Relaxed crystal structures

Ag2GeSeS2 (Cmc21), relaxed in r2SCANh:
{"group": "Cmc2_1", "cell": {"a": 11.947, "b": 7.125, "c": 6.632}, "sites": [["Ag", "8b", 0.1672, 0.1419, 0], ["Ge", "4a", 0, 0.335, 0.4594], ["Se", "4a", 0, 0.3488, 0.8301], ["S", "8b", 0.1548, 0.1928, 0.3775]]}

Ag8Ge4TeSe4S7 (P1), relaxed in r2SCANh:
{"group": "P1", "cell": {"a": 9.702, "b": 7.194, "c": 9.71, "alpha": 67.71, "beta": 86.63, "gamma": 68.12}, "sites": [["Ag", "1a", 0.8314, 0.3091, 0.8342], ["Ag", "1a", 0.9396, 0.7126, 0.37], ["Ag", "1a", 0.2085, 0.9634, 0.134], ["Ag", "1a", 0.6303, 0.0439, 0.0553], ["Ag", "1a", 0.3551, 0.3096, 0.3104], ["Ag", "1a", 0.4406, 0.6996, 0.9049], ["Ag", "1a", 0.6912, 0.966, 0.6392], ["Ag", "1a", 0.1148, -0.01, 0.5491], ["Ge", "1a", 0.2708, 0.3285, 0.7519], ["Ge", "1a", 0.5079, 0.6637, 0.4933], ["Ge", "1a", 0.7587, 0.3392, 0.2467], ["Ge", "1a", 1.0109, 0.6593, -0.0094], ["Se", "1a", 0.4463, 0.3484, 0.5572], ["Se", "1a", 0.2023, 0.646, 0.8126], ["Se", "1a", 0.9498, 0.3385, 0.0677], ["Se", "1a", 0.6903, 0.6559, 0.306], ["Te", "1a", 0.0443, 0.3403, 0.6303], ["S", "1a", 0.6068, 0.6565, 0.6924], ["S", "1a", 0.3921, 0.0404, 0.9473], ["S", "1a", 0.3153, 0.9584, 0.3735], ["S", "1a", 0.5627, 0.3523, 0.1371], ["S", "1a", 0.122, 0.6562, 0.1813], ["S", "1a", 0.8652, 0.0371, 0.4387], ["S", "1a", 0.813, 0.9462, 0.8761]]}

Ag8Ge4OSe4S7 (P1), relaxed in r2SCANh:
{"group": "P1", "cell": {"a": 9.474, "b": 7.06, "c": 9.483, "alpha": 68.48, "beta": 87.69, "gamma": 68.38}, "sites": [["Ag", "1a", 0.8314, 0.3091, 0.8342], ["Ag", "1a", 0.8902, 0.6883, 0.4798], ["Ag", "1a", 0.1249, 0.9987, 0.2184], ["Ag", "1a", 0.538, 0.0407, 0.1156], ["Ag", "1a", 0.3058, 0.3131, 0.3749], ["Ag", "1a", 0.3944, 0.7015, 0.9516], ["Ag", "1a", 0.6406, 0.9887, 0.7139], ["Ag", "1a", 0.0362, 0.1, 0.6305], ["Ge", "1a", 0.1884, 0.3598, 0.8053], ["Ge", "1a", 0.4505, 0.6791, 0.564], ["Ge", "1a", 0.7011, 0.3491, 0.3102], ["Ge", "1a", 0.9514, 0.6798, 0.0665], ["Se", "1a", 0.3847, 0.3612, 0.6292], ["Se", "1a", 0.1284, 0.6773, 0.8712], ["Se", "1a", 0.8753, 0.3759, 0.1126], ["Se", "1a", 0.6359, 0.6693, 0.3753], ["O", "1a", 0.0308, 0.3788, 0.7067], ["S", "1a", 0.581, 0.6537, 0.7587], ["S", "1a", 0.2946, 0.0537, 1.0028], ["S", "1a", 0.2463, 0.9746, 0.4632], ["S", "1a", 0.5023, 0.3594, 0.1966], ["S", "1a", 0.0642, 0.6598, 0.2697], ["S", "1a", 0.8215, 0.0562, 0.5116], ["S", "1a", 0.7573, 0.9883, 0.9523]]}

Ag7CuGe4Se4S8 (P1), relaxed in r2SCANh:
{"group": "P1", "cell": {"a": 9.521, "b": 7.025, "c": 9.58, "alpha": 67.95, "beta": 87.44, "gamma": 68.7}, "sites": [["Cu", "1a", 0.8344, 0.3174, 0.8311], ["Ag", "1a", 0.9131, 0.6811, 0.4204], ["Ag", "1a", 0.1578, 0.9867, 0.1759], ["Ag", "1a", 0.5852, 0.0282, 0.0679], ["Ag", "1a", 0.3315, 0.3115, 0.3282], ["Ag", "1a", 0.4322, 0.6971, 0.9084], ["Ag", "1a", 0.6699, 0.9699, 0.6733], ["Ag", "1a", 0.0764, 0.0378, 0.5842], ["Ge", "1a", 0.2251, 0.335, 0.7746], ["Ge", "1a", 0.4845, 0.6538, 0.5233], ["Ge", "1a", 0.7283, 0.335, 0.264], ["Ge", "1a", 0.9794, 0.6764, 0.0146], ["Se", "1a", 0.4108, 0.3397, 0.5873], ["Se", "1a", 0.1708, 0.6541, 0.8361], ["Se", "1a", 0.9038, 0.3634, 0.0649], ["Se", "1a", 0.6597, 0.6559, 0.3271], ["S", "1a", 0.0187, 0.3504, 0.6714], ["S", "1a", 0.6139, 0.6255, 0.7193], ["S", "1a", 0.3381, 0.0336, 0.9718], ["S", "1a", 0.2856, 0.9558, 0.4175], ["S", "1a", 0.5307, 0.3462, 0.1519], ["S", "1a", 0.0897, 0.6517, 0.2182], ["S", "1a", 0.8434, 0.0379, 0.4624], ["S", "1a", 0.7921, 0.9936, 0.8964]]}

Ag8SnGe3Se4S8 (Cm), relaxed in r2SCANh:
{"group": "Cm", "cell": {"a": 15.148, "b": 12.063, "c": 7.144, "beta": 117.96}, "sites": [["Ag", "4b", 0, 0.1639, 0], ["Ag", "4b", 0.0022, 0.3287, 0.5035], ["Ag", "4b", 0.2452, 0.1688, 0.9582], ["Ag", "4b", 0.2527, 0.3271, 0.4704], ["Sn", "2a", 0.4802, 0, 0.0026], ["Ge", "2a", 0.2279, 0, 0.4155], ["Ge", "2a", 0.7322, 0, 0.9246], ["Ge", "2a", 0.98, 0, 0.5034], ["Se", "2a", 0.1648, 0, 0.671], ["Se", "2a", 0.4109, 0, 0.5975], ["Se", "2a", 0.6754, 0, 0.187], ["Se", "2a", 0.9155, 0, 0.1233], ["S", "4b", 0.1868, 0.1545, 0.2366], ["S", "4b", 0.1885, 0.3474, 0.7385], ["S", "4b", 0.4337, 0.1661, 0.1071], ["S", "4b", 0.4401, 0.3468, 0.607]]}

LiAg7Ge4Se4S8 (P1), relaxed in r2SCANh:
{"group": "P1", "cell": {"a": 9.571, "b": 7.088, "c": 9.596, "alpha": 67.97, "beta": 86.93, "gamma": 68.34}, "sites": [["Li", "1a", 0.8294, 0.3145, 0.8331], ["Ag", "1a", 0.9143, 0.6831, 0.4238], ["Ag", "1a", 0.1617, 0.9806, 0.1733], ["Ag", "1a", 0.5853, 0.0284, 0.0755], ["Ag", "1a", 0.3291, 0.31, 0.332], ["Ag", "1a", 0.4245, 0.692, 0.9167], ["Ag", "1a", 0.6663, 0.9679, 0.6747], ["Ag", "1a", 0.0765, 0.0349, 0.587], ["Ge", "1a", 0.2283, 0.3338, 0.7745], ["Ge", "1a", 0.4796, 0.661, 0.5221], ["Ge", "1a", 0.729, 0.334, 0.2705], ["Ge", "1a", 0.98, 0.6686, 0.02], ["Se", "1a", 0.4125, 0.3442, 0.5864], ["Se", "1a", 0.1691, 0.6512, 0.8375], ["Se", "1a", 0.91, 0.3559, 0.0786], ["Se", "1a", 0.6619, 0.6543, 0.3318], ["S", "1a", 0.0267, 0.3489, 0.6691], ["S", "1a", 0.6002, 0.6385, 0.7174], ["S", "1a", 0.3421, 0.0355, 0.971], ["S", "1a", 0.2819, 0.9589, 0.4135], ["S", "1a", 0.5331, 0.3452, 0.1578], ["S", "1a", 0.0903, 0.6529, 0.2189], ["S", "1a", 0.8429, 0.0375, 0.4672], ["S", "1a", 0.7898, 0.9731, 0.9022]]}

Ag8Ge3SiSe4S8 (Cm), relaxed in r2SCANh:
{"group": "Cm", "cell": {"a": 14.964, "b": 11.894, "c": 7.118, "beta": 118.11}, "sites": [["Ag", "4b", 0, 0.1642, 0], ["Ag", "4b", 0.0028, 0.3328, 0.4996], ["Ag", "4b", 0.2494, 0.3345, 0.4683], ["Ag", "4b", 0.2511, 0.1681, 0.9681], ["Ge", "2a", 0.2305, 0, 0.4244], ["Ge", "2a", 0.4817, 0, 0.0016], ["Ge", "2a", 0.979, 0, 0.5031], ["Si", "2a", 0.7304, 0, 0.9241], ["Se", "2a", 0.1653, 0, 0.6757], ["Se", "2a", 0.4163, 0, 0.6216], ["Se", "2a", 0.6682, 0, 0.1687], ["Se", "2a", 0.9105, 0, 0.1204], ["S", "4b", 0.1891, 0.1555, 0.2416], ["S", "4b", 0.1918, 0.3509, 0.7494], ["S", "4b", 0.4394, 0.344, 0.6053], ["S", "4b", 0.4407, 0.1551, 0.1048]]}

Ag8HfGe3Se4S8 (Cm), relaxed in r2SCANh:
{"group": "Cm", "cell": {"a": 15.28, "b": 11.93, "c": 7.118, "beta": 117.71}, "sites": [["Ag", "4b", 0, 0.1618, 0], ["Ag", "4b", 0.0104, 0.3287, 0.5109], ["Ag", "4b", 0.2472, 0.3264, 0.0384], ["Ag", "4b", 0.2603, 0.1679, 0.5518], ["Hf", "2a", 0.0211, 0, 0.5133], ["Ge", "2a", 0.2843, 0, 0.1086], ["Ge", "2a", 0.5254, 0, 0.0078], ["Ge", "2a", 0.7707, 0, 0.5858], ["Se", "2a", 0.1045, 0, 0.9203], ["Se", "2a", 0.3433, 0, 0.8463], ["Se", "2a", 0.5898, 0, 0.3901], ["Se", "2a", 0.8285, 0, 0.3258], ["S", "4b", 0.0633, 0.3438, 0.9038], ["S", "4b", 0.0741, 0.1579, 0.4006], ["S", "4b", 0.3157, 0.3467, 0.7763], ["S", "4b", 0.3243, 0.1572, 0.2836]]}
